Relaxed structures from a DFT study of one Zr atom on free-standing monolayer 1H-MoS2 with three empty S columns about one ring

They can include metastable forms and reference structures, such as a clean host or a free molecule. Learned potentials proposed many of the starting structures, and made any amorphous part.

A slab (Mo27S48Zr, net moment 2 μB), relaxed in r2SCAN+rVV10:
76
Lattice="14.2758 8.2421 0 -14.2758 8.2421 0 0 0 17" pbc="T T F"
S -3.148 3.731 6.803
S 9.472 9.104 6.803
S 0.046 3.388 6.89
S -6.39 3.69 6.904
S -4.781 6.45 6.93
S -11.399 6.582 6.897
S -9.622 9.179 6.947
S 6.3 9.158 6.93
S 1.516 11.986 6.947
S -2.908 14.752 6.892
S 3.139 3.574 6.978
S 6.362 3.678 6.976
S -1.556 6.341 6.963
S 1.586 6.324 6.984
S 4.761 6.392 6.969
S 8.007 6.42 6.964
S -8.026 6.464 6.951
S -0.004 9.136 6.976
S 3.138 9.146 6.965
S -6.352 9.195 6.965
S -3.155 9.167 6.969
S -4.683 11.95 6.985
S -1.525 11.98 6.978
S 4.666 11.961 6.951
Mo -3.265 1.886 8.266
Mo 0.329 1.57 8.378
Mo -1.553 4.418 8.445
Mo -4.761 4.586 8.434
Mo 9.675 7.379 8.446
Mo 7.925 10.073 8.434
Mo -1.192 15.414 8.383
Mo 1.547 4.45 8.52
Mo -7.988 4.612 8.475
Mo 4.758 4.559 8.525
Mo -6.383 7.347 8.496
Mo -3.165 7.299 8.501
Mo 0.009 7.273 8.52
Mo 3.166 7.296 8.527
Mo 6.372 7.334 8.501
Mo -9.66 7.38 8.502
Mo -11.228 9.995 8.497
Mo -7.959 10.088 8.515
Mo -4.735 10.096 8.527
Mo -1.569 10.085 8.525
Mo 1.561 10.092 8.515
Mo 4.722 10.098 8.496
Mo -6.294 12.841 8.52
Mo -3.079 12.921 8.521
Mo 3.055 12.918 8.502
Mo 0.007 12.968 8.497
Mo 1.436 15.65 8.502
S -3.149 3.561 9.97
S -6.362 3.673 9.986
S -1.574 6.28 10.021
S -8.018 6.444 10.029
S -4.778 6.389 10.028
S 8.05 6.466 10.021
S 6.355 9.186 10.027
S 9.618 9.19 9.97
S 4.687 11.965 10.029
S -0.013 3.204 10.071
S 3.132 3.552 10.059
S 6.367 3.675 10.068
S 1.574 6.32 10.069
S 4.783 6.404 10.07
S -11.36 6.559 10.101
S 11.494 6.652 10.074
S -3.154 9.141 10.07
S 0.001 9.134 10.068
S -9.631 9.172 10.056
S -6.36 9.171 10.062
S 3.155 9.165 10.062
S -4.686 11.962 10.07
S -1.51 11.996 10.06
S 1.518 11.997 10.057
Zr -1.728 1.004 10.197

A slab (Mo27S48Zr, net moment 2 μB), relaxed in r2SCAN+rVV10:
76
Lattice="14.2758 8.2421 0 -14.2758 8.2421 0 0 0 17" pbc="T T F"
S -1.659 11.914 6.804
S 1.655 11.913 6.803
S -0.002 3.343 6.898
S -3.14 3.584 6.948
S 3.137 3.583 6.948
S -11.319 6.61 6.89
S 11.323 6.614 6.896
S -3.196 9.14 6.932
S -0.001 9.127 6.905
S 3.193 9.14 6.931
S -6.368 3.693 6.977
S 6.366 3.693 6.977
S -1.586 6.323 6.953
S 1.583 6.323 6.953
S -4.788 6.409 6.966
S 4.786 6.408 6.966
S -8.007 6.476 6.985
S 8.007 6.476 6.987
S -9.613 9.196 6.979
S -6.361 9.192 6.97
S 6.359 9.191 6.97
S 9.609 9.195 6.98
S -4.713 11.99 6.966
S 4.712 11.988 6.963
Mo -0.001 12.733 8.266
Mo -12.753 7.762 8.377
Mo 12.75 7.77 8.39
Mo -1.592 10.09 8.435
Mo 1.589 10.09 8.435
Mo -3.05 12.954 8.448
Mo 3.048 12.953 8.445
Mo -0.009 1.681 8.503
Mo -3.046 1.787 8.5
Mo 3.04 1.784 8.498
Mo 1.56 4.45 8.504
Mo -1.562 4.45 8.504
Mo -7.974 4.636 8.52
Mo -4.758 4.571 8.516
Mo 4.755 4.57 8.516
Mo 7.972 4.636 8.522
Mo -3.172 7.305 8.498
Mo -0.001 7.282 8.477
Mo 3.169 7.304 8.497
Mo -9.65 7.379 8.521
Mo -6.376 7.358 8.528
Mo 6.374 7.358 8.528
Mo 9.649 7.379 8.524
Mo -7.951 10.105 8.526
Mo -4.739 10.116 8.502
Mo 4.737 10.115 8.501
Mo 7.947 10.105 8.526
S -1.572 6.34 10.031
S 1.57 6.34 10.031
S -3.145 9.174 10.029
S -0.001 9.16 9.987
S 3.142 9.174 10.028
S -4.652 12.003 10.023
S -1.511 11.998 9.972
S 1.508 11.998 9.971
S 4.65 12.003 10.021
S -0.002 3.387 10.102
S -3.129 3.581 10.059
S 3.126 3.579 10.057
S -6.368 3.699 10.069
S 6.364 3.698 10.07
S -4.763 6.414 10.064
S 4.761 6.413 10.064
S -8.017 6.468 10.07
S 8.014 6.467 10.072
S -11.51 6.652 10.07
S 11.508 6.652 10.08
S -9.635 9.2 10.06
S -6.34 9.204 10.071
S 6.337 9.204 10.071
S 9.63 9.201 10.062
Zr 0.005 14.501 10.197
